Relaxed structures from a DFT study of interstitial H next to interstitial N in SiC (P63mc)

They can include metastable forms and reference structures, such as a clean host or a free molecule. Learned potentials proposed many of the starting structures, and made any amorphous part.

A periodic cell (C80HNSi80, charge +1, net moment 1 μB), relaxed in HSE06:
162
Lattice="-6.1558 10.6622 0 7.6948 -2.6655 -10.0772 -12.3116 -5.3311 0" pbc="T T T"
Si -6.153 -5.331 -10.074
Si -0.007 -5.33 -10.067
Si -6.156 -0.001 -10.07
Si -3.081 -0.008 -10.068
Si -7.694 2.667 -10.069
Si -4.622 2.662 -10.064
Si -1.539 2.662 -10.072
Si -3.08 5.332 -10.071
C -1.428 -2.602 -8.315
C -6.147 -5.328 -8.175
C -3.061 -5.309 -8.192
C -7.69 -2.66 -8.192
C -4.589 -2.664 -8.192
C 4.63 -2.664 -8.192
C 1.574 -2.649 -8.197
C -9.233 0.004 -8.191
C -6.15 -0.003 -8.177
C -3.074 -0.002 -8.177
C 0.031 0.022 -8.198
C 3.091 0.007 -8.192
C -10.766 2.664 -8.194
C -7.694 2.673 -8.177
C -4.618 2.665 -8.179
C -1.537 2.665 -8.187
C 1.545 2.676 -8.196
C -6.154 5.336 -8.177
C -3.075 5.333 -8.185
C 0.001 5.33 -8.192
Si -2.942 -3.476 -7.802
Si -4.614 -6.23 -7.555
Si -6.163 -3.548 -7.554
Si 0.047 -3.539 -7.592
Si -7.697 -0.886 -7.557
Si -1.503 -0.856 -7.593
Si 1.558 -0.877 -7.56
Si 4.62 -0.89 -7.556
Si -9.232 1.776 -7.556
Si -6.156 1.777 -7.553
Si -3.077 1.778 -7.555
Si 0.01 1.792 -7.563
Si 3.077 1.783 -7.561
Si -4.614 4.443 -7.554
Si -1.539 4.441 -7.558
Si 1.541 4.447 -7.56
Si -3.059 7.11 -7.561
Si 0.004 7.103 -7.559
Si -4.61 -0.896 -7.548
Si -7.696 4.453 -7.548
H -4.281 -4.249 -6.388
N -2.587 -3.271 -6.081
C -7.717 -6.236 -5.661
C -9.276 -3.556 -5.664
C -10.778 -0.886 -5.664
C -7.707 -0.891 -5.66
C 1.545 -0.883 -5.664
C -1.496 -0.828 -5.687
C -12.332 1.739 -5.664
C -9.24 1.771 -5.66
C -6.161 1.774 -5.659
C -3.091 1.764 -5.662
C -0.005 1.798 -5.669
C -4.63 4.44 -5.661
C -1.555 4.427 -5.664
C -6.081 7.117 -5.687
C -3.06 7.099 -5.666
C -3.662 -3.892 -5.564
C -6.279 -3.567 -5.645
C -4.623 -0.925 -5.643
C -10.844 4.341 -5.645
C -7.727 4.456 -5.643
Si -1.346 -2.555 -5.068
Si -6.204 -5.361 -5.018
Si -7.773 -2.661 -5.027
Si -9.242 -0.002 -5.038
Si -6.169 0 -5.036
Si -3.075 -0.01 -5.037
Si 0.029 0.041 -5.042
Si 3.07 0.002 -5.036
Si -10.807 2.594 -5.026
Si -7.7 2.656 -5.035
Si -4.621 2.663 -5.037
Si -1.553 2.658 -5.04
Si 1.52 2.676 -5.039
Si -6.16 5.34 -5.038
Si -3.084 5.325 -5.039
Si -0.018 5.307 -5.039
Si -4.566 8.004 -5.041
Si -1.538 7.982 -5.035
Si -4.863 -2.629 -4.895
Si -9.324 5.098 -4.895
C -12.321 -0.01 -3.151
C -6.155 -0.005 -3.152
C -3.078 -0.006 -3.154
C -0.001 0.001 -3.154
C -7.698 2.669 -3.152
C -4.619 2.664 -3.151
C -1.547 2.66 -3.152
C -6.159 5.334 -3.155
C -3.083 5.328 -3.151
C -7.722 7.981 -3.205
C -4.615 7.997 -3.154
C -9.238 -5.332 -3.147
C -10.784 -2.667 -3.15
C -7.714 -2.665 -3.138
C -4.664 -2.66 -3.07
C -9.236 -0.001 -3.15
C -10.782 2.647 -3.138
C -13.854 2.661 -3.146
C -12.325 5.323 -3.135
C -9.252 5.287 -3.071
Si -10.774 -4.443 -2.517
Si -7.707 -4.443 -2.506
Si -12.322 -1.783 -2.52
Si -9.248 -1.779 -2.52
Si -6.196 -1.762 -2.472
Si -3.091 -1.774 -2.523
Si -13.856 0.884 -2.519
Si -10.783 0.876 -2.521
Si -7.685 0.894 -2.539
Si -4.616 0.889 -2.522
Si -1.54 0.888 -2.519
Si -12.319 3.542 -2.506
Si -9.241 3.51 -2.472
Si -15.389 3.555 -2.512
Si -6.154 3.555 -2.522
Si -3.08 3.552 -2.518
Si -10.798 6.204 -2.481
Si -7.698 6.206 -2.524
Si -4.616 6.22 -2.521
Si -6.156 8.884 -2.53
C -7.656 0.91 -0.666
C -10.771 -4.444 -0.623
C -12.312 -1.778 -0.625
C -9.232 -1.772 -0.632
C -6.167 -1.769 -0.596
C -13.85 0.89 -0.624
C -10.768 0.887 -0.633
C -4.603 0.891 -0.63
C -1.535 0.89 -0.625
C -9.233 3.539 -0.596
C -15.388 3.556 -0.617
C -12.312 3.551 -0.613
C -6.146 3.564 -0.631
C -3.072 3.556 -0.623
C -13.852 6.222 -0.613
C -10.78 6.215 -0.602
C -7.697 6.222 -0.632
C -4.614 6.224 -0.629
C -9.232 8.882 -0.63
C -6.162 8.881 -0.637
Si -9.184 0.028 -0.083
Si -10.77 -2.667 -0.017
Si -12.312 0.002 -0.018
Si -6.14 0.014 -0.005
Si -3.07 0 -0.003
Si 0 -0.002 -0.006
Si -7.675 2.672 -0.005
Si -4.609 2.67 -0.004
Si -6.152 5.338 -0.006
Si -3.078 5.333 -0.003
Si -7.697 7.994 -0.002
Si -4.617 7.997 -0.004

A periodic cell (C80HNSi80), relaxed in HSE06:
162
Lattice="-6.1558 10.6622 0 7.6948 -2.6655 -10.0772 -12.3116 -5.3311 0" pbc="T T T"
Si -6.153 -5.331 -10.072
Si -0.009 -5.327 -10.063
Si -6.154 -0.003 -10.067
Si -3.08 -0.012 -10.064
Si -7.694 2.669 -10.066
Si -4.622 2.662 -10.064
Si -3.082 5.332 -10.075
C -1.419 -2.596 -8.32
C -6.15 -5.33 -8.176
C -3.069 -5.308 -8.193
C -7.692 -2.661 -8.193
C -4.592 -2.671 -8.193
C 4.631 -2.666 -8.194
C 1.577 -2.649 -8.197
C -9.232 0.005 -8.193
C -6.148 -0.005 -8.176
C -3.074 -0.006 -8.176
C 0.033 0.024 -8.198
C 3.091 0.008 -8.193
C -10.767 2.662 -8.196
C -7.694 2.676 -8.175
C -4.618 2.664 -8.18
C -1.538 2.664 -8.189
C 1.545 2.678 -8.199
C -6.156 5.338 -8.175
C -3.076 5.333 -8.187
C 0 5.328 -8.195
Si -2.928 -3.468 -7.745
Si 0.044 -3.534 -7.583
Si -7.695 -0.888 -7.557
Si -1.501 -0.861 -7.584
Si 1.558 -0.877 -7.559
Si 4.621 -0.89 -7.556
Si -9.232 1.779 -7.557
Si -6.157 1.776 -7.552
Si -3.078 1.773 -7.555
Si 0.011 1.792 -7.563
Si 3.077 1.784 -7.561
Si -4.618 4.444 -7.554
Si -1.541 4.439 -7.56
Si 1.541 4.448 -7.562
Si -3.058 7.111 -7.561
Si 0.005 7.101 -7.56
Si -4.613 -6.228 -7.548
Si -6.16 -3.55 -7.547
Si -4.605 -0.91 -7.542
Si -7.705 4.464 -7.542
H -4.274 -4.246 -6.363
N -2.55 -3.25 -6.113
C -7.719 -6.239 -5.661
C -9.284 -3.553 -5.665
C -10.777 -0.883 -5.665
C -7.707 -0.891 -5.661
C 1.553 -0.878 -5.664
C -1.47 -0.807 -5.683
C -12.333 1.729 -5.665
C -9.239 1.771 -5.661
C -6.163 1.773 -5.658
C -3.092 1.761 -5.663
C -0.001 1.808 -5.669
C -4.631 4.44 -5.662
C -1.556 4.424 -5.666
C -6.049 7.128 -5.682
C -3.049 7.099 -5.667
C -6.303 -3.57 -5.643
C -4.621 -0.931 -5.643
C -10.857 4.32 -5.644
C -7.729 4.461 -5.643
C -3.657 -3.89 -5.533
Si -1.362 -2.564 -5.116
Si -6.202 -5.361 -5.024
Si -7.777 -2.665 -5.029
Si -9.239 0.001 -5.039
Si -6.161 -0.007 -5.039
Si -3.066 -0.022 -5.045
Si 0.036 0.049 -5.043
Si 3.073 0.004 -5.038
Si -10.812 2.591 -5.028
Si -7.701 2.666 -5.039
Si -4.623 2.662 -5.04
Si -1.554 2.655 -5.043
Si 1.519 2.68 -5.04
Si -3.085 5.325 -5.042
Si -0.02 5.304 -5.041
Si -6.165 5.353 -5.045
Si -4.555 8.007 -5.042
Si -1.533 7.981 -5.037
Si -4.845 -2.662 -4.917
Si -9.343 5.13 -4.917
C -12.322 -0.013 -3.151
C -6.156 -0.005 -3.154
C -3.077 -0.007 -3.157
C 0.003 0.003 -3.153
C -7.698 2.668 -3.154
C -4.62 2.664 -3.153
C -1.547 2.659 -3.153
C -6.159 5.336 -3.158
C -3.083 5.328 -3.152
C -7.722 7.98 -3.223
C -4.61 8 -3.153
C -9.236 -5.33 -3.147
C -10.784 -2.666 -3.15
C -7.717 -2.664 -3.137
C -4.672 -2.659 -3.071
C -9.236 -0.001 -3.15
C -10.783 2.643 -3.138
C -13.853 2.66 -3.146
C -12.325 5.322 -3.136
C -9.255 5.278 -3.072
Si -10.773 -4.443 -2.516
Si -7.705 -4.441 -2.507
Si -12.323 -1.785 -2.518
Si -9.248 -1.779 -2.517
Si -6.193 -1.765 -2.476
Si -3.093 -1.782 -2.535
Si -13.855 0.884 -2.519
Si -10.784 0.875 -2.518
Si -7.683 0.895 -2.541
Si -4.615 0.886 -2.526
Si -1.54 0.885 -2.522
Si -12.316 3.542 -2.507
Si -9.242 3.514 -2.476
Si -15.387 3.556 -2.512
Si -6.156 3.557 -2.527
Si -3.081 3.551 -2.52
Si -10.794 6.206 -2.487
Si -7.705 6.208 -2.537
Si -4.618 6.222 -2.525
Si -6.163 8.88 -2.542
C -7.656 0.911 -0.669
C -10.77 -4.443 -0.623
C -12.314 -1.78 -0.626
C -9.234 -1.772 -0.63
C -6.17 -1.768 -0.595
C -13.85 0.889 -0.625
C -10.769 0.884 -0.632
C -4.603 0.891 -0.633
C -1.535 0.889 -0.627
C -9.233 3.535 -0.596
C -15.386 3.557 -0.616
C -12.311 3.55 -0.613
C -6.146 3.564 -0.634
C -3.072 3.556 -0.625
C -13.852 6.223 -0.613
C -10.781 6.214 -0.604
C -7.699 6.221 -0.637
C -4.614 6.224 -0.631
C -9.233 8.88 -0.635
C -6.162 8.88 -0.643
Si -9.184 0.028 -0.076
Si -10.773 -2.666 -0.006
Si -12.312 -0.002 -0.007
Si -6.141 0.014 -0.003
Si -3.07 -0.002 -0.007
Si 0.001 -0.004 -0.007
Si -7.675 2.671 -0.004
Si -4.61 2.67 -0.006
Si -9.235 5.325 0.001
Si -6.153 5.339 -0.01
Si -3.077 5.333 -0.003
Si -7.698 7.993 -0.007
Si -4.617 7.998 -0.007
